Relaxed structures: In0.5625Al0.0625Ga0.375P/In0.375Ga0.625P on In0.125Ga0.875P(001)

Each layer is strained to the substrate's lattice, and an alloy is one quasirandom cell.

Bulk In0.5625Al0.0625Ga0.375P, strained in its (001) plane (1 Al, 6 Ga, 9 In and 16 P atoms), relaxed in r2SCAN+rVV10:
32
Lattice="7.7655 0 0 0 7.7655 0 0 0 11.7664" pbc="T T T"
In 3.922 0.039 0.683
In 7.722 0.046 0.68
Al 3.923 3.847 0.674
In 7.728 3.85 0.684
P 2.044 3.881 2.057
P 5.725 3.776 2.185
P 1.935 7.759 2.204
P 5.824 0.11 2.332
In 1.951 1.993 3.701
Ga 5.807 1.999 3.712
In 1.954 5.765 3.705
In 5.813 5.774 3.71
P 3.984 2.04 5.173
P 7.66 2.049 5.154
P 0.002 5.721 5.276
P 3.882 5.724 5.293
In 3.918 0.035 6.668
In 7.725 0.038 6.676
Ga 3.916 3.844 6.67
Ga 7.732 3.847 6.669
P 1.944 3.775 7.98
P 5.821 3.874 8.09
P 1.952 0.103 8.18
P 5.807 7.758 8.29
Ga 1.962 1.996 9.52
Ga 5.808 1.984 9.529
In 1.967 5.767 9.534
Ga 5.805 5.768 9.537
P 0.003 1.963 10.821
P 3.885 2.052 10.912
P 7.66 5.818 10.936
P 3.996 5.719 11.031

A superlattice of the two layers (2 Al, 22 Ga, 24 In and 48 P atoms), relaxed in r2SCAN:
96
Lattice="7.7655 0 0 0 7.7655 0 0 0 34.7835" pbc="T T T"
Al 3.905 3.915 0.728
In 7.74 3.919 0.687
In 3.906 7.722 0.749
In 7.734 7.718 0.74
P 2.029 3.923 2.102
P 5.736 3.837 2.199
P 1.932 7.728 2.272
P 5.825 0.075 2.368
In 1.945 2.001 3.707
Ga 5.809 2.014 3.693
In 1.949 5.761 3.785
In 5.815 5.779 3.78
P 3.987 2.049 5.168
P 7.652 2.056 5.157
P 3.884 5.726 5.345
P 7.763 5.724 5.333
In 3.918 0.055 6.683
In 7.724 0.056 6.694
Ga 3.916 3.836 6.689
Ga 7.728 3.838 6.689
P 1.942 3.773 7.988
P 5.82 3.868 8.099
P 1.95 0.109 8.193
P 5.807 7.761 8.302
Ga 1.958 2.002 9.524
Ga 5.81 1.987 9.53
In 1.961 5.766 9.539
Ga 5.808 5.764 9.538
P 0 1.982 10.819
P 3.886 2.059 10.893
P 7.655 5.804 10.948
P 3.998 5.715 11.026
In 3.922 0.05 12.412
In 7.716 0.058 12.418
Al 3.924 3.837 12.424
In 7.72 3.842 12.479
P 2.061 3.858 13.817
P 1.937 0.015 13.915
P 5.695 3.746 13.962
P 5.818 0.138 14.058
In 1.985 5.788 15.394
In 5.788 5.798 15.396
In 1.978 1.97 15.462
Ga 5.781 1.974 15.508
P 7.678 2.05 16.895
P 0.005 5.723 16.89
P 3.963 1.936 17.016
P 3.886 5.829 17.007
Ga 3.899 3.906 18.334
Ga 7.748 3.908 18.326
In 7.754 7.752 18.339
Ga 3.903 7.739 18.355
P 1.941 3.953 19.653
P 5.823 3.973 19.686
P 2.05 7.684 19.772
P 5.722 7.67 19.804
Ga 1.975 5.781 21.145
In 1.983 1.974 21.188
In 5.785 1.976 21.193
Ga 5.792 5.783 21.179
P 0.009 5.813 22.462
P 3.876 5.709 22.583
P 0.003 1.93 22.668
P 3.882 2.043 22.792
In 0.003 3.926 24.13
Ga 3.881 3.924 24.137
In 0.003 7.702 24.132
In 3.882 7.71 24.131
P 2.045 3.902 25.591
P 5.722 3.903 25.589
P 1.943 7.754 25.708
P 5.824 7.753 25.706
Ga 1.975 1.978 26.976
Ga 5.792 1.978 26.978
Ga 1.974 5.793 26.976
Ga 5.793 5.793 26.979
P 0.002 5.721 28.242
P 0.003 2.051 28.285
P 3.882 5.818 28.344
P 3.881 1.944 28.39
Ga 0.006 3.918 29.709
Ga 3.88 3.913 29.713
In 0.006 7.742 29.713
Ga 3.879 7.73 29.711
P 5.823 3.97 31.042
P 1.946 3.976 31.06
P 5.715 7.673 31.141
P 2.053 7.667 31.159
In 5.781 1.968 32.544
Ga 5.79 5.793 32.526
In 1.989 1.968 32.556
Ga 1.98 5.793 32.565
P 7.748 5.832 33.839
P 7.762 1.918 34.02
P 3.908 5.716 33.973
P 3.89 2.039 34.161
